Relaxed structures: I-42d AgGaTe2(101) on Fd-3m Si(110)

3 cells of AgGaTe2(101) on 6 of Si(110), with [13-1] along [1-1-4]; the film is strained by −0.8% and −2.3% in the plane and +1.6% along its normal. The learned potential PET-MAD placed the film on the substrate, for up to three pairs of terminations. DFT then relaxed up to 6 Å on each side of the interface, with the rest of the substrate held and the rest of the film rigid, and the same atoms of each slab alone.

The interface (24 Ag, 24 Ga, 12 H, 144 Si and 48 Te atoms), relaxed in r2SCAN+rVV10:
252
Lattice="3.8403 10.862 0 -11.5209 0 0 0 0 60.48" pbc="T T F"
H -7.673 2.223 7.569
H -3.832 2.223 7.569
H 0.008 2.223 7.569
H -9.589 4.58 7.569
H -5.749 4.58 7.569
H -1.909 4.58 7.569
H -7.673 7.654 7.569
H -3.832 7.654 7.569
H 0.008 7.654 7.569
H -5.749 10.011 7.569
H -1.909 10.011 7.569
H 1.932 10.011 7.569
Si -9.593 0.02 8.784
Si -5.753 0.02 8.784
Si -1.913 0.02 8.784
Si -7.672 1.355 8.786
Si -3.832 1.355 8.786
Si 0.008 1.355 8.786
Si -5.753 5.451 8.784
Si -1.913 5.451 8.784
Si 1.927 5.451 8.784
Si -7.672 6.786 8.786
Si -3.832 6.786 8.786
Si 0.008 6.786 8.786
Si -7.675 2.723 10.685
Si -3.835 2.723 10.685
Si 0.006 2.723 10.685
Si -9.594 4.077 10.684
Si -5.754 4.077 10.684
Si -1.914 4.077 10.684
Si -7.675 8.154 10.685
Si -3.835 8.154 10.685
Si 0.006 8.154 10.685
Si -5.754 9.508 10.684
Si -1.914 9.508 10.684
Si 1.927 9.508 10.684
Si -9.599 0.004 12.599
Si -5.758 0.004 12.599
Si -1.918 0.004 12.599
Si -7.677 1.359 12.598
Si -3.836 1.359 12.598
Si 0.004 1.359 12.598
Si -5.758 5.435 12.599
Si -1.918 5.435 12.599
Si 1.922 5.435 12.599
Si -7.677 6.79 12.598
Si -3.836 6.79 12.598
Si 0.004 6.79 12.598
Si -7.681 2.716 14.512
Si -3.84 2.716 14.512
Si 0 2.716 14.512
Si -9.601 4.073 14.512
Si -5.76 4.073 14.512
Si -1.92 4.073 14.512
Si -7.681 8.146 14.512
Si -3.84 8.146 14.512
Si 0 8.146 14.512
Si -5.76 9.504 14.512
Si -1.92 9.504 14.512
Si 1.92 9.504 14.512
Si -9.601 0 16.432
Si -5.76 0 16.432
Si -1.92 0 16.432
Si -7.681 1.358 16.432
Si -3.84 1.358 16.432
Si 0 1.358 16.432
Si -5.76 5.431 16.432
Si -1.92 5.431 16.432
Si 1.92 5.431 16.432
Si -7.681 6.789 16.432
Si -3.84 6.789 16.432
Si 0 6.789 16.432
Si -7.681 2.716 18.352
Si -3.84 2.716 18.352
Si 0 2.716 18.352
Si -9.601 4.073 18.352
Si -5.76 4.073 18.352
Si -1.92 4.073 18.352
Si -7.681 8.146 18.352
Si -3.84 8.146 18.352
Si 0 8.146 18.352
Si -5.76 9.504 18.352
Si -1.92 9.504 18.352
Si 1.92 9.504 18.352
Si -9.601 0 20.273
Si -5.76 0 20.273
Si -1.92 0 20.273
Si -7.681 1.358 20.273
Si -3.84 1.358 20.273
Si 0 1.358 20.273
Si -5.76 5.431 20.273
Si -1.92 5.431 20.273
Si 1.92 5.431 20.273
Si -7.681 6.789 20.273
Si -3.84 6.789 20.273
Si 0 6.789 20.273
Si -7.681 2.716 22.193
Si -3.84 2.716 22.193
Si 0 2.716 22.193
Si -9.601 4.073 22.193
Si -5.76 4.073 22.193
Si -1.92 4.073 22.193
Si -7.681 8.146 22.193
Si -3.84 8.146 22.193
Si 0 8.146 22.193
Si -5.76 9.504 22.193
Si -1.92 9.504 22.193
Si 1.92 9.504 22.193
Si -9.601 0 24.113
Si -5.76 0 24.113
Si -1.92 0 24.113
Si -7.681 1.358 24.113
Si -3.84 1.358 24.113
Si 0 1.358 24.113
Si -5.76 5.431 24.113
Si -1.92 5.431 24.113
Si 1.92 5.431 24.113
Si -7.681 6.789 24.113
Si -3.84 6.789 24.113
Si 0 6.789 24.113
Si -7.656 2.721 26.036
Si -3.861 2.776 25.992
Si 0.008 2.785 25.987
Si -9.558 4.102 26.037
Si -0.028 8.125 26.034
Si 1.939 9.419 25.983
Si -5.729 9.455 25.997
Si -1.945 9.479 26.022
Si -5.783 4.131 26.084
Si -1.926 4.111 26.078
Si -7.636 8.097 26.095
Si -3.829 8.069 26.078
Si -1.898 0.054 27.746
Si -9.61 0.033 27.81
Si -3.876 1.265 27.754
Si 0.015 1.384 27.821
Si -7.66 1.352 27.94
Si -9.564 5.519 27.935
Si 0 6.77 27.96
Si -1.946 10.78 27.953
Si -5.753 5.348 28.149
Si -1.903 5.376 28.11
Si -3.841 6.754 28.088
Si -7.638 6.85 28.163
Si -9.616 3.946 29.617
Si -3.735 2.436 29.736
Si 1.79 9.7 29.703
Si -0.016 8.218 29.768
Si -3.806 8.418 29.766
Si 0.193 2.372 29.92
Si -1.752 3.711 29.864
Si -5.709 9.811 29.867
Si -7.792 2.562 29.972
Si -5.694 3.776 30.013
Si -7.691 8.524 29.985
Si -1.838 9.667 30.017
Ga -9.303 0.955 31.28
Te -3.316 0.491 31.46
Ga 0.731 7.318 31.864
Te 1.451 4.705 32.025
Ga -4.743 4.807 31.979
Te -4.512 7.446 32.029
Te -2.129 4.389 32.396
Te -8.241 8.08 32.547
Te -6.94 0.445 32.745
Ga -1.604 1.811 33.114
Ga -8.109 5.578 33.557
Ga -2.955 8.922 33.622
Te -10.656 1.162 33.667
Te -0.514 8.14 34.056
Te -5.921 4.401 34.237
Ag -5.75 1.637 34.878
Ag -0.761 5.548 34.854
Ag -7.077 9.609 34.924
Te -3.074 1.413 35.4
Te -9.666 4.947 35.605
Te -4.606 8.543 35.635
Ag -9.938 2.155 36.164
Ag -4.776 5.886 36.25
Ag 0.359 9.657 36.255
Te -7.38 1.525 37.079
Te -2.26 5.145 37.079
Te 2.861 8.766 37.079
Ga -2.426 2.611 37.675
Ga -8.826 6.231 37.675
Ga -3.706 9.852 37.675
Te -0.046 1.817 38.394
Te -6.446 5.437 38.394
Te -1.326 9.058 38.394
Ga -6.487 2.928 39.113
Ga -1.366 6.549 39.113
Ga -7.767 10.169 39.113
Te -4.043 2.229 39.707
Te 1.078 5.849 39.707
Te -5.323 9.47 39.707
Ag 0.952 3.229 40.534
Ag -5.448 6.849 40.534
Ag -0.328 10.47 40.534
Te -7.989 2.578 41.239
Te -2.869 6.199 41.239
Te 2.251 9.82 41.239
Ag -3.123 3.549 41.943
Ag 1.998 7.17 41.943
Ag -4.403 10.79 41.943
Te -0.607 2.808 42.766
Te -7.007 6.428 42.766
Te -1.887 10.049 42.766
Ga -0.773 0.273 43.362
Ga -7.173 3.893 43.362
Ga -2.053 7.514 43.362
Te -4.793 3.099 44.081
Te 0.327 6.72 44.081
Te -6.073 10.341 44.081
Ga -4.834 0.59 44.8
Ga 0.287 4.211 44.8
Ga -6.114 7.832 44.8
Te -8.79 3.512 45.394
Te -3.67 7.132 45.394
Te 1.451 10.753 45.394
Ag -8.916 0.891 46.222
Ag -3.795 4.512 46.222
Ag 1.325 8.132 46.222
Te -6.336 0.241 46.926
Te -1.216 3.861 46.926
Te -7.617 7.482 46.926
Ag -1.47 1.212 47.63
Ag -7.87 4.832 47.63
Ag -2.75 8.453 47.63
Te -10.471 0.45 48.476
Te -5.351 4.07 48.476
Te -0.23 7.691 48.476
Ga -5.499 1.534 49.052
Ga -0.379 5.155 49.052
Ga -6.779 8.776 49.052
Te -3.109 0.682 49.768
Te -9.509 4.302 49.768
Te -4.389 7.923 49.768
Ga -9.62 1.795 50.586
Ga -4.5 5.415 50.586
Ga 0.621 9.036 50.586
Te -7.147 0.922 51.012
Te -2.026 4.543 51.012
Te -8.427 8.164 51.012
Ag -1.443 1.835 51.586
Ag -7.844 5.456 51.586
Ag -2.723 9.076 51.586
Ag -6.335 3.072 52.275
Ag -1.215 6.693 52.275
Ag -7.615 10.313 52.275
Te -10.633 1.826 52.985
Te -5.513 5.447 52.985
Te -0.393 9.067 52.985

The strained slab of I-42d AgGaTe2(101) alone (24 Ag, 24 Ga and 48 Te atoms), relaxed in r2SCAN+rVV10:
96
Lattice="3.8403 10.862 0 -11.5209 0 0 0 0 34.56" pbc="T T F"
Te -2.668 0.24 6.53
Te -9.07 3.86 6.53
Te -3.949 7.481 6.529
Te -6.6 0.496 7.473
Te -1.48 4.118 7.474
Te -7.88 7.738 7.473
Ga -8.871 1.648 7.744
Ga -3.75 5.27 7.744
Ga 1.37 8.889 7.744
Ga -1.659 1.69 8.428
Ga -8.061 5.31 8.428
Ga -2.94 8.93 8.428
Te -10.797 0.785 9.182
Te -5.677 4.406 9.181
Te -0.556 8.028 9.183
Ag -5.771 1.679 9.809
Ag -0.65 5.301 9.81
Ag -7.05 8.92 9.809
Te -3.131 1.286 10.579
Te -9.532 4.906 10.58
Te -4.411 8.526 10.58
Ag -9.768 2.244 11.285
Ag -4.648 5.863 11.285
Ag 0.473 9.486 11.286
Te -7.252 1.44 12.129
Te -2.131 5.061 12.129
Te 2.989 8.681 12.129
Ga -2.298 2.526 12.724
Ga -8.698 6.146 12.724
Ga -3.578 9.767 12.724
Te 0.083 1.732 13.444
Te -6.318 5.352 13.444
Te -1.198 8.973 13.444
Ga -6.359 2.843 14.163
Ga -1.238 6.464 14.163
Ga -7.639 10.085 14.163
Te -3.914 2.144 14.756
Te 1.206 5.765 14.756
Te -5.194 9.385 14.756
Ag 1.081 3.144 15.584
Ag -5.32 6.764 15.584
Ag -0.199 10.385 15.584
Te -7.861 2.494 16.288
Te -2.741 6.114 16.288
Te 2.38 9.735 16.288
Ag -2.994 3.464 16.992
Ag 2.126 7.085 16.992
Ag -4.274 10.706 16.992
Te -0.478 2.723 17.816
Te -6.879 6.344 17.816
Te -1.758 9.964 17.816
Ga -0.644 0.188 18.412
Ga -7.045 3.809 18.412
Ga -1.925 7.429 18.412
Te -4.665 3.015 19.131
Te 0.456 6.635 19.131
Te -5.945 10.256 19.131
Ga -4.706 0.506 19.85
Ga 0.415 4.126 19.85
Ga -5.986 7.747 19.85
Te -8.662 3.427 20.444
Te -3.541 7.048 20.444
Te 1.579 10.668 20.444
Ag -8.787 0.806 21.271
Ag -3.667 4.427 21.271
Ag 1.454 8.047 21.271
Te -6.208 0.156 21.976
Te -1.088 3.777 21.976
Te -7.488 7.397 21.976
Ag -1.341 1.127 22.68
Ag -7.742 4.747 22.68
Ag -2.622 8.368 22.68
Te -10.343 0.365 23.526
Te -5.222 3.986 23.526
Te -0.102 7.606 23.526
Ga -5.371 1.45 24.102
Ga -0.251 5.07 24.102
Ga -6.651 8.691 24.102
Te -2.98 0.597 24.817
Te -9.381 4.218 24.817
Te -4.26 7.838 24.817
Ga -9.492 1.71 25.636
Ga -4.372 5.331 25.636
Ga 0.749 8.951 25.636
Te -7.019 0.838 26.061
Te -1.898 4.458 26.061
Te -8.299 8.079 26.061
Ag -1.315 1.75 26.636
Ag -7.715 5.371 26.636
Ag -2.595 8.992 26.636
Ag -6.207 2.987 27.324
Ag -1.087 6.608 27.324
Ag -7.487 10.229 27.324
Te -10.505 1.741 28.035
Te -5.385 5.362 28.035
Te -0.264 8.982 28.035

The interface (24 Ag, 24 Ga, 12 H, 144 Si and 48 Te atoms), relaxed in r2SCAN+rVV10:
252
Lattice="3.8403 10.862 0 -11.5209 0 0 0 0 60.48" pbc="T T F"
H -7.673 2.223 7.542
H -3.832 2.223 7.542
H 0.008 2.223 7.542
H -9.589 4.58 7.542
H -5.749 4.58 7.542
H -1.909 4.58 7.542
H -7.673 7.654 7.542
H -3.832 7.654 7.542
H 0.008 7.654 7.542
H -5.749 10.011 7.542
H -1.909 10.011 7.542
H 1.932 10.011 7.542
Si -9.593 0.02 8.758
Si -5.753 0.02 8.758
Si -1.913 0.02 8.758
Si -7.672 1.355 8.759
Si -3.832 1.355 8.759
Si 0.008 1.355 8.759
Si -5.753 5.451 8.758
Si -1.913 5.451 8.758
Si 1.927 5.451 8.758
Si -7.672 6.786 8.759
Si -3.832 6.786 8.759
Si 0.008 6.786 8.759
Si -7.675 2.723 10.658
Si -3.835 2.723 10.658
Si 0.006 2.723 10.658
Si -9.594 4.077 10.657
Si -5.754 4.077 10.657
Si -1.914 4.077 10.657
Si -7.675 8.154 10.658
Si -3.835 8.154 10.658
Si 0.006 8.154 10.658
Si -5.754 9.508 10.657
Si -1.914 9.508 10.657
Si 1.927 9.508 10.657
Si -9.599 0.004 12.572
Si -5.758 0.004 12.572
Si -1.918 0.004 12.572
Si -7.677 1.359 12.571
Si -3.836 1.359 12.571
Si 0.004 1.359 12.571
Si -5.758 5.435 12.572
Si -1.918 5.435 12.572
Si 1.922 5.435 12.572
Si -7.677 6.79 12.571
Si -3.836 6.79 12.571
Si 0.004 6.79 12.571
Si -7.681 2.716 14.485
Si -3.84 2.716 14.485
Si 0 2.716 14.485
Si -9.601 4.073 14.485
Si -5.76 4.073 14.485
Si -1.92 4.073 14.485
Si -7.681 8.146 14.485
Si -3.84 8.146 14.485
Si 0 8.146 14.485
Si -5.76 9.504 14.485
Si -1.92 9.504 14.485
Si 1.92 9.504 14.485
Si -9.601 0 16.406
Si -5.76 0 16.406
Si -1.92 0 16.406
Si -7.681 1.358 16.406
Si -3.84 1.358 16.406
Si 0 1.358 16.406
Si -5.76 5.431 16.406
Si -1.92 5.431 16.406
Si 1.92 5.431 16.406
Si -7.681 6.789 16.406
Si -3.84 6.789 16.406
Si 0 6.789 16.406
Si -7.681 2.716 18.326
Si -3.84 2.716 18.326
Si 0 2.716 18.326
Si -9.601 4.073 18.326
Si -5.76 4.073 18.326
Si -1.92 4.073 18.326
Si -7.681 8.146 18.326
Si -3.84 8.146 18.326
Si 0 8.146 18.326
Si -5.76 9.504 18.326
Si -1.92 9.504 18.326
Si 1.92 9.504 18.326
Si -9.601 0 20.246
Si -5.76 0 20.246
Si -1.92 0 20.246
Si -7.681 1.358 20.246
Si -3.84 1.358 20.246
Si 0 1.358 20.246
Si -5.76 5.431 20.246
Si -1.92 5.431 20.246
Si 1.92 5.431 20.246
Si -7.681 6.789 20.246
Si -3.84 6.789 20.246
Si 0 6.789 20.246
Si -7.681 2.716 22.166
Si -3.84 2.716 22.166
Si 0 2.716 22.166
Si -9.601 4.073 22.166
Si -5.76 4.073 22.166
Si -1.92 4.073 22.166
Si -7.681 8.146 22.166
Si -3.84 8.146 22.166
Si 0 8.146 22.166
Si -5.76 9.504 22.166
Si -1.92 9.504 22.166
Si 1.92 9.504 22.166
Si -9.601 0 24.086
Si -5.76 0 24.086
Si -1.92 0 24.086
Si -7.681 1.358 24.086
Si -3.84 1.358 24.086
Si 0 1.358 24.086
Si -5.76 5.431 24.086
Si -1.92 5.431 24.086
Si 1.92 5.431 24.086
Si -7.681 6.789 24.086
Si -3.84 6.789 24.086
Si 0 6.789 24.086
Si -5.744 3.993 25.947
Si -7.689 2.66 26.045
Si -3.818 2.662 26.046
Si 0.028 2.655 26.041
Si -9.606 4.037 25.998
Si -1.89 4.012 25.985
Si -7.704 8.2 25.953
Si -3.843 8.224 25.968
Si -0.003 8.182 26.011
Si -1.908 9.552 26.022
Si -5.789 9.554 26.056
Si 1.909 9.567 26.052
Si -7.677 6.722 27.735
Si -3.83 6.73 27.748
Si -5.755 5.414 27.77
Si -1.874 5.474 27.809
Si 1.88 5.44 27.859
Si -5.728 0.017 27.994
Si -7.709 1.318 28.021
Si 0.018 6.864 27.95
Si -1.901 0.013 28.057
Si -3.833 1.411 28.065
Si 0.024 1.382 28.077
Si -5.754 10.768 28.109
Si -7.774 3.005 29.69
Si -0.053 3.096 29.743
Si -7.584 7.83 29.74
Si -3.69 7.965 29.731
Si -1.772 9.315 29.734
Si -2.194 4.223 29.792
Si -5.866 4.338 29.802
Si 2.046 9.236 29.785
Si -4.058 2.805 29.985
Si -9.639 4.413 29.988
Si -5.705 9.225 29.978
Si 0.116 7.939 30.074
Ag -7.546 5.729 31.208
Ag -3.63 10.166 31.356
Ag -1.807 2.254 31.481
Te -2.677 6.25 31.518
Ag 1.169 6.217 31.632
Te -7.397 2.057 32.023
Te 2.616 10.461 31.983
Ag -4.481 1.897 32.238
Ag -6.193 9.769 32.327
Te -1.314 10.171 33.294
Te -0.06 3.457 33.414
Te -6.483 6.934 33.453
Ga -9.221 2.397 33.922
Ga -4.119 5.92 33.853
Ga 1.133 9.56 33.988
Te 1.076 6.992 34.429
Te -4.079 3.397 34.584
Te -5.341 10.743 34.721
Ga -1.669 2.686 35.341
Ga -2.921 9.881 35.345
Ga -8.113 6.272 35.38
Te -8.208 3.733 35.944
Te -3.09 7.309 35.877
Te -1.805 0.144 35.974
Ag -5.691 2.955 36.778
Ag -0.571 6.575 36.778
Ag -6.971 10.196 36.778
Te -5.938 0.306 37.483
Te -0.818 3.927 37.483
Te -7.218 7.548 37.483
Ag -9.755 3.283 38.187
Ag -4.635 6.904 38.187
Ag 0.485 10.524 38.187
Te -9.895 0.664 39.01
Te -4.775 4.284 39.01
Te 0.345 7.905 39.01
Ga -2.329 3.596 39.606
Ga -8.73 7.217 39.606
Ga -3.61 10.837 39.606
Te -2.374 1.087 40.325
Te -8.775 4.708 40.325
Te -3.654 8.329 40.325
Ga 0.005 0.289 41.044
Ga -6.396 3.91 41.044
Ga -1.275 7.531 41.044
Te -6.551 1.372 41.638
Te -1.431 4.993 41.638
Te -7.831 8.614 41.638
Ag -4.038 0.617 42.466
Ag 1.082 4.238 42.466
Ag -5.318 7.858 42.466
Te -10.685 1.589 43.17
Te -5.565 5.21 43.17
Te -0.445 8.831 43.17
Ag -8.102 0.945 43.874
Ag -2.982 4.566 43.874
Ag 2.138 8.187 43.874
Te -3.122 1.947 44.698
Te -9.522 5.567 44.698
Te -4.402 9.188 44.698
Ga -0.676 1.258 45.293
Ga -7.077 4.879 45.293
Ga -1.957 8.5 45.293
Te -7.122 2.37 46.012
Te -2.001 5.991 46.012
Te 3.119 9.612 46.012
Ga -4.742 1.572 46.732
Ga 0.378 5.193 46.732
Ga -6.023 8.814 46.732
Te 0.222 2.655 47.325
Te -6.178 6.276 47.325
Te -1.058 9.897 47.325
Ag -8.797 1.827 48.158
Ag -3.676 5.448 48.158
Ag 1.444 9.069 48.158
Te -3.898 2.795 48.881
Te 1.223 6.415 48.881
Te -5.178 10.036 48.881
Ag -1.257 2.377 49.644
Ag -7.657 5.998 49.644
Ag -2.537 9.619 49.644
Te -7.74 3.275 50.268
Te -2.62 6.896 50.268
Te 2.5 10.516 50.268
Ga -5.365 2.377 51.044
Ga -0.245 5.998 51.044
Ga -6.645 9.618 51.044
Ga -9.679 2.433 51.724
Ga -4.559 6.054 51.724
Ga 0.561 9.675 51.724
Te -0.446 3.57 52.004
Te -6.846 7.191 52.004
Te -1.726 10.812 52.004
Te -9.454 0.211 52.937
Te -4.333 3.831 52.937
Te 0.787 7.452 52.937

The strained slab of I-42d AgGaTe2(101) alone (24 Ag, 24 Ga and 48 Te atoms), relaxed in r2SCAN+rVV10:
96
Lattice="3.8403 10.862 0 -11.5209 0 0 0 0 34.56" pbc="T T F"
Te -8.019 2.331 6.54
Te -2.899 5.951 6.542
Te 2.221 9.572 6.541
Ag -0.77 1.082 7.216
Ag -7.17 4.702 7.215
Ag -2.05 8.322 7.217
Ag -5.678 2.309 7.925
Ag -0.556 5.929 7.926
Ag -6.957 9.55 7.925
Te 0.009 3.22 8.502
Te -6.392 6.841 8.501
Te -1.271 10.462 8.501
Ga -9.03 2.376 8.927
Ga -3.91 5.997 8.928
Ga 1.21 9.618 8.927
Te -4.033 3.489 9.744
Te 1.088 7.11 9.744
Te -5.313 10.731 9.744
Ga -1.65 2.631 10.458
Ga -8.05 6.252 10.458
Ga -2.93 9.873 10.458
Te -1.787 0.096 11.035
Te -8.188 3.717 11.035
Te -3.067 7.338 11.035
Ag -5.673 2.947 11.88
Ag -0.553 6.567 11.88
Ag -6.953 10.188 11.88
Te -5.92 0.298 12.584
Te -0.799 3.919 12.584
Te -7.2 7.54 12.584
Ag -9.737 3.275 13.288
Ag -4.617 6.896 13.288
Ag 0.503 10.516 13.288
Te -9.877 0.656 14.112
Te -4.757 4.276 14.112
Te 0.364 7.897 14.112
Ga -2.311 3.588 14.707
Ga -8.712 7.209 14.707
Ga -3.591 10.829 14.707
Te -2.356 1.079 15.426
Te -8.757 4.7 15.426
Te -3.636 8.321 15.426
Ga 0.023 0.281 16.146
Ga -6.377 3.902 16.146
Ga -1.257 7.523 16.146
Te -6.533 1.364 16.739
Te -1.413 4.985 16.739
Te -7.813 8.606 16.739
Ag -4.02 0.609 17.567
Ag 1.1 4.23 17.567
Ag -5.3 7.85 17.567
Te -10.667 1.581 18.271
Te -5.547 5.202 18.271
Te -0.427 8.823 18.271
Ag -8.084 0.937 18.975
Ag -2.964 4.558 18.975
Ag 2.156 8.179 18.975
Te -3.104 1.939 19.799
Te -9.504 5.559 19.799
Te -4.384 9.18 19.799
Ga -0.658 1.25 20.395
Ga -7.059 4.871 20.395
Ga -1.938 8.492 20.395
Te -7.104 2.362 21.114
Te -1.983 5.983 21.114
Te 3.137 9.604 21.114
Ga -4.724 1.564 21.833
Ga 0.396 5.185 21.833
Ga -6.005 8.806 21.833
Te 0.24 2.647 22.427
Te -6.16 6.268 22.427
Te -1.04 9.889 22.427
Ag -8.779 1.819 23.259
Ag -3.658 5.44 23.259
Ag 1.462 9.061 23.259
Te -3.88 2.787 23.982
Te 1.241 6.407 23.982
Te -5.16 10.028 23.982
Ag -1.239 2.369 24.745
Ag -7.639 5.99 24.745
Ag -2.519 9.611 24.745
Te -7.722 3.267 25.369
Te -2.602 6.888 25.369
Te 2.518 10.508 25.369
Ga -5.347 2.369 26.145
Ga -0.227 5.99 26.145
Ga -6.627 9.61 26.145
Ga -9.661 2.425 26.825
Ga -4.541 6.046 26.825
Ga 0.58 9.667 26.825
Te -0.428 3.562 27.106
Te -6.828 7.183 27.106
Te -1.708 10.804 27.106
Te -9.436 0.203 28.038
Te -4.315 3.823 28.038
Te 0.805 7.444 28.038
